Relaxed structures: R-3m Ca2Pt3O8(0001) on F-43m SiC(111)B

1 cell of Ca2Pt3O8(0001) on 4 of SiC(111)B, with [11-20] along [10-1]; the film is strained by −1.2% and −1.2% in the plane and +1.4% along its normal. The learned potential PET-MAD placed the film on the substrate, for up to three pairs of terminations. DFT then relaxed up to 6 Å on each side of the interface, with the rest of the substrate held and the rest of the film rigid, and the same atoms of each slab alone.

The interface (36 C, 10 Ca, 40 O, 15 Pt and 36 Si atoms), relaxed in r2SCAN+rVV10:
137
Lattice="6.1523 0 0 -3.0762 5.3281 0 0 0 60.48" pbc="T T F"
Si 0.001 0.042 6.885
Si -1.5 2.639 6.884
Si 1.499 2.637 6.883
C 3.075 3.548 7.126
C 1.515 0.898 7.167
C 4.641 0.9 7.171
C 0.001 3.517 7.169
Si 1.546 0.883 9.049
Si 0 3.559 9.049
Si 4.609 0.883 9.051
Si 3.076 3.551 9.135
C 0.001 1.776 9.705
C 3.077 1.772 9.686
C -1.536 4.441 9.686
C 1.535 4.441 9.686
Si 0 1.776 11.584
Si 3.076 1.776 11.584
Si -1.538 4.44 11.584
Si 1.538 4.44 11.584
C 0 0 12.212
C 3.076 0 12.212
C -1.538 2.664 12.212
C 1.538 2.664 12.212
Si 0 0 14.095
Si 3.076 0 14.095
Si -1.538 2.664 14.095
Si 1.538 2.664 14.095
C 1.538 0.888 14.723
C 4.614 0.888 14.723
C 0 3.552 14.723
C 3.076 3.552 14.723
Si 1.538 0.888 16.607
Si 4.614 0.888 16.607
Si 0 3.552 16.607
Si 3.076 3.552 16.607
C 0 1.776 17.235
C 3.076 1.776 17.235
C -1.538 4.44 17.235
C 1.538 4.44 17.235
Si 0 1.776 19.119
Si 3.076 1.776 19.119
Si -1.538 4.44 19.119
Si 1.538 4.44 19.119
C 0 0 19.747
C 3.076 0 19.747
C -1.538 2.664 19.747
C 1.538 2.664 19.747
Si 0 0 21.63
Si 3.076 0 21.63
Si -1.538 2.664 21.63
Si 1.538 2.664 21.63
C 1.538 0.888 22.258
C 4.614 0.888 22.258
C 0 3.552 22.258
C 3.076 3.552 22.258
Si -0.001 3.552 24.12
Si 1.552 0.896 24.166
Si 4.599 0.896 24.166
Si 3.075 3.535 24.166
C -0.001 1.788 24.723
C -1.529 4.434 24.723
C 1.527 4.434 24.723
C 3.075 1.776 24.906
Si -0.001 1.75 26.593
Si -1.562 4.453 26.593
Si 1.56 4.454 26.593
Si 3.075 1.776 26.972
C 6.151 0 27.097
C -1.433 2.726 27.358
C 1.43 2.726 27.358
C -0.001 5.205 27.358
Si -0.002 3.552 28.524
Ca 3.073 5.327 29.399
O -0.003 2.145 29.873
O -1.221 4.255 29.873
O 1.215 4.254 29.873
O 3.072 1.775 30.094
Pt 3.073 0.001 31.084
Pt 1.536 2.662 31.084
Pt 4.609 2.662 31.084
O -0.004 3.551 32.084
O 1.69 0.976 32.202
O 4.455 0.977 32.202
O 3.073 3.37 32.202
Ca 3.073 5.326 33.414
Ca 3.072 1.774 34.023
O 1.365 0.791 35.156
O 4.775 0.783 35.152
O 3.08 3.744 35.154
O -0.003 3.548 35.284
Pt -0.003 1.772 36.269
Pt -1.54 4.436 36.271
Pt 1.534 4.437 36.27
O 3.073 5.324 37.256
O -1.37 2.75 37.386
O 1.367 2.763 37.385
O -0.007 5.135 37.385
Ca 3.072 1.774 38.534
Ca -0.004 3.55 39.182
O 3.08 0.192 40.33
O 1.699 2.559 40.328
O 4.441 2.567 40.333
O 3.073 5.324 40.46
Pt 1.534 0.885 41.446
Pt 4.612 0.884 41.447
Pt 3.073 3.548 41.446
O 3.073 1.772 42.432
O -0.007 1.583 42.561
O -1.709 4.539 42.561
O 1.706 4.526 42.562
Ca -0.004 3.55 43.71
Ca 3.072 5.326 44.359
O 0.004 1.968 45.507
O -1.377 4.335 45.505
O 1.365 4.343 45.509
O 3.073 1.772 45.636
Pt 1.536 2.66 46.623
Pt 4.611 2.661 46.622
Pt -0.003 5.324 46.622
O -0.003 3.549 47.608
O 1.706 0.974 47.738
O 4.443 0.987 47.737
O 3.069 3.359 47.737
Ca 3.071 5.327 48.9
Ca 3.072 1.777 49.507
O 1.38 0.802 50.693
O 4.761 0.803 50.691
O 3.072 3.729 50.694
O -0.006 3.554 50.785
Pt -0.005 1.784 51.792
Pt -1.538 4.44 51.792
Pt 1.529 4.44 51.792
O 6.148 0.002 52.802
O -1.369 2.766 52.875
O 1.353 2.77 52.878
O -0.004 5.128 52.875
Ca 3.068 1.779 53.617

The strained slab of R-3m Ca2Pt3O8(0001) alone (10 Ca, 40 O and 15 Pt atoms), relaxed in r2SCAN+rVV10:
65
Lattice="6.1523 0 0 -3.0762 5.3281 0 0 0 38.4" pbc="T T F"
Ca 3.066 5.324 7.007
O -0.01 1.958 7.787
O -1.388 4.343 7.788
O 1.369 4.343 7.788
O 3.066 1.771 7.878
Pt 1.523 2.663 8.863
Pt 4.609 2.663 8.862
Pt -0.01 5.317 8.863
O -0.01 3.548 9.845
O 1.675 0.968 9.961
O 4.458 0.968 9.96
O 3.066 3.376 9.962
Ca 3.067 5.322 11.131
Ca 3.066 1.769 11.748
O 1.359 0.785 12.911
O 4.769 0.777 12.906
O 3.074 3.738 12.908
O -0.009 3.542 13.038
Pt -0.009 1.766 14.024
Pt -1.546 4.43 14.025
Pt 1.528 4.431 14.024
O 3.067 5.319 15.01
O -1.376 2.744 15.14
O 1.361 2.757 15.139
O -0.013 5.129 15.139
Ca 3.066 1.768 16.288
Ca -0.01 3.544 16.937
O 3.074 0.186 18.085
O 1.693 2.553 18.083
O 4.435 2.561 18.087
O 3.067 5.319 18.214
Pt 1.529 0.879 19.2
Pt 4.606 0.878 19.201
Pt 3.067 3.542 19.2
O 3.067 1.767 20.186
O -0.013 1.577 20.315
O -1.715 4.533 20.315
O 1.7 4.52 20.316
Ca -0.01 3.544 21.464
Ca 3.066 5.32 22.113
O -0.002 1.962 23.261
O -1.383 4.329 23.259
O 1.359 4.337 23.263
O 3.067 1.767 23.39
Pt 1.53 2.654 24.377
Pt 4.605 2.655 24.376
Pt -0.009 5.318 24.376
O -0.009 3.543 25.362
O 1.7 0.968 25.492
O 4.437 0.981 25.491
O 3.063 3.353 25.491
Ca 3.065 5.321 26.654
Ca 3.066 1.771 27.261
O 1.374 0.796 28.447
O 4.755 0.797 28.445
O 3.066 3.723 28.448
O -0.012 3.549 28.539
Pt -0.011 1.778 29.546
Pt -1.544 4.434 29.546
Pt 1.523 4.434 29.546
O -1.375 2.76 30.629
O 1.348 2.764 30.632
O -0.01 5.122 30.629
O 3.066 5.324 30.556
Ca 3.062 1.773 31.371
